Relaxed point defects in Hf2TiGe2 (P4/mbm)

Each is one defect in a periodic cell, named by the atoms that it adds and removes. Nearby atoms may have rearranged, and its site needn't be the most stable one. Unless it was free, the lattice is the bulk crystal's, which may come from another functional.

One Hf vacancy (Ge24Hf23Ti12), relaxed in r2SCAN:
59
Lattice="-6.9124 6.9124 0 0 -6.9124 7.52 13.8248 -6.9124 15.0401" pbc="T T T"
Hf -5.728 4.641 1.873
Ge -2.525 0.931 3.741
Ge 2.542 -0.914 3.758
Ti 0.005 0.009 3.752
Ti -3.447 3.461 3.752
Hf 1.196 -2.26 5.624
Hf -2.265 -1.186 5.637
Hf -4.642 1.191 5.637
Hf -1.169 2.287 5.62
Ti 0.005 -6.905 7.516
Ge 0.923 -4.348 7.518
Ti -3.448 -3.451 7.516
Ti 3.456 -3.456 7.527
Ge -0.892 -2.534 7.518
Ge 5.997 -2.545 7.524
Ge -4.37 -0.914 7.509
Ti 0 0 7.527
Ge -2.537 0.919 7.504
Ge 0.912 2.541 7.524
Ge 2.461 -0.995 7.642
Hf 2.267 -5.733 9.397
Hf -1.131 -4.588 9.4
Hf 5.719 -4.649 9.407
Hf -2.277 -1.189 9.396
Hf 4.645 -1.178 9.404
Hf 2.278 1.189 9.403
Ge 2.464 -0.992 11.163
Ti 6.912 -6.91 11.288
Ge 4.367 -6.001 11.296
Ge 7.822 -4.375 11.286
Ge 0.934 -4.345 11.281
Ti 3.458 -3.456 11.288
Ge -0.889 -2.523 11.281
Ge 5.993 -2.547 11.286
Hf 4.62 -8.114 13.173
Hf 2.254 -5.749 13.173
Hf 9.186 -5.745 13.153
Hf 5.726 -4.643 13.182
Hf 1.2 -2.257 13.174
Hf 8.094 -2.275 13.163
Hf 4.623 -1.183 13.153
Ge 9.458 -7.823 15.047
Ti 6.91 -6.911 15.042
Ge 4.338 -6.03 15.028
Ge 7.832 -4.373 15.039
Ti 3.458 -3.459 15.042
Ge 5.996 -2.537 15.039
Ge 11.302 -5.98 15.053
Hf 8.097 -9.184 16.926
Hf 11.558 -8.084 16.921
Hf 9.197 -5.723 16.921
Hf 5.705 -4.664 16.916
Ti 10.368 -10.37 18.798
Ge 12.913 -9.453 18.793
Ge 9.456 -7.824 18.803
Ti 6.91 -6.912 18.798
Ge 4.348 -6.02 18.821
Ge 7.828 -4.368 18.793
Hf 12.652 -11.541 20.678

One Ti vacancy (Ge24Hf24Ti11, net moment 2.4 μB), relaxed in r2SCAN:
59
Lattice="-6.9124 6.9124 0 0 -6.9124 7.52 13.8248 -6.9124 15.0401" pbc="T T T"
Ti -3.456 3.456 0
Hf -5.734 4.655 1.875
Ti -3.46 3.451 3.748
Ge -0.914 -2.541 3.774
Ge 2.535 -0.92 3.769
Ge -2.544 0.913 3.771
Ti -0.003 -0.002 3.898
Hf -4.655 1.183 5.643
Hf 1.185 -2.285 5.654
Hf -2.279 -1.189 5.656
Hf -1.189 2.271 5.653
Ge 0.895 -4.385 7.526
Ti 3.443 -3.465 7.529
Ge -0.901 -2.545 7.525
Ge 5.993 -2.547 7.521
Ge -4.378 -0.902 7.522
Ge 2.541 -0.913 7.523
Ti 0.002 0.002 7.505
Ge -2.547 0.903 7.526
Hf 2.261 -5.733 9.403
Hf -1.184 -4.653 9.401
Hf 5.73 -4.647 9.396
Hf 1.183 -2.278 9.398
Hf -2.274 -1.188 9.394
Hf 4.633 -1.183 9.396
Hf 2.272 1.187 9.398
Ti 6.912 -6.912 11.28
Ge 4.367 -6.001 11.279
Ge 0.913 -4.375 11.29
Ge 7.83 -4.362 11.283
Ti 3.456 -3.456 11.28
Ge -0.917 -2.55 11.277
Ge 5.999 -2.537 11.27
Ge 2.545 -0.912 11.281
Hf 4.64 -8.1 13.162
Hf 2.279 -5.73 13.165
Hf 9.186 -5.724 13.166
Hf 5.729 -4.634 13.162
Hf 1.183 -2.265 13.165
Hf 8.096 -2.259 13.16
Hf 4.651 -1.179 13.157
Ge 9.459 -7.815 15.035
Ge 4.372 -6 15.037
Ge 11.29 -6.01 15.038
Ge 0.919 -4.366 15.039
Ge 7.814 -4.367 15.035
Ti 3.469 -3.448 15.031
Ge 6.017 -2.527 15.034
Ti 6.91 -6.914 15.056
Hf 8.102 -9.184 16.907
Hf 11.567 -8.095 16.917
Hf 9.192 -5.724 16.904
Hf 5.727 -4.628 16.906
Ti 6.915 -6.911 18.662
Ti 10.373 -10.363 18.812
Ge 9.457 -7.825 18.789
Ge 4.378 -5.992 18.791
Ge 7.826 -4.371 18.787
Hf 12.647 -11.568 20.685

One Ge vacancy (Ge23Hf24Ti12), relaxed in r2SCAN:
59
Lattice="-6.9124 6.9124 0 0 -6.9124 7.52 13.8248 -6.9124 15.0401" pbc="T T T"
Ti 0.001 0 0.009
Ti -3.456 3.457 0.009
Hf -5.723 4.646 1.895
Ge -0.912 -2.544 3.765
Ge 2.544 -0.912 3.799
Ti 0.001 0 3.779
Ge -2.541 0.915 3.765
Ge -6 2.544 3.765
Ti -3.456 3.457 3.779
Hf -2.278 -1.186 5.646
Hf -4.642 1.179 5.646
Hf -1.18 2.276 5.637
Hf 1.183 -2.274 5.669
Ge 0.914 -4.367 7.524
Ti 3.432 -3.448 7.517
Ge -0.911 -2.542 7.524
Ge 5.974 -2.538 7.515
Ge -4.376 -0.92 7.524
Ti 0.009 -0.024 7.516
Ge -2.538 0.918 7.518
Ge 0.918 2.518 7.515
Hf 2.276 -5.733 9.403
Hf -1.182 -4.639 9.403
Hf 5.733 -4.636 9.391
Hf 1.183 -2.273 9.376
Hf -2.277 -1.18 9.403
Hf 4.651 -1.172 9.399
Hf 2.284 1.195 9.4
Ge 2.543 -0.913 11.245
Ge 4.384 -5.985 11.275
Ge 0.922 -4.365 11.276
Ge 7.828 -4.373 11.279
Ti 3.455 -3.456 11.275
Ge -0.909 -2.534 11.276
Ge 5.995 -2.541 11.279
Ti 0 -0.001 11.275
Hf 4.655 -8.081 13.155
Hf 2.288 -5.714 13.155
Hf 9.191 -5.729 13.155
Hf 5.722 -4.647 13.188
Hf 1.184 -2.272 13.155
Hf 8.097 -2.272 13.159
Hf 4.64 -1.178 13.155
Ge 9.455 -7.826 15.035
Ti 6.918 -6.909 15.036
Ge 4.298 -6.071 15.04
Ge 11.287 -5.994 15.043
Ge 7.832 -4.368 15.04
Ti 3.459 -3.451 15.036
Ge 6.001 -2.537 15.04
Hf 8.09 -9.191 16.907
Hf 11.553 -8.094 16.921
Hf 9.187 -5.728 16.921
Hf 5.723 -4.645 16.895
Ti 10.368 -10.371 18.783
Ge 9.449 -7.832 18.795
Ti 6.91 -6.913 18.783
Ge 4.382 -5.987 18.801
Hf 12.644 -11.55 20.687
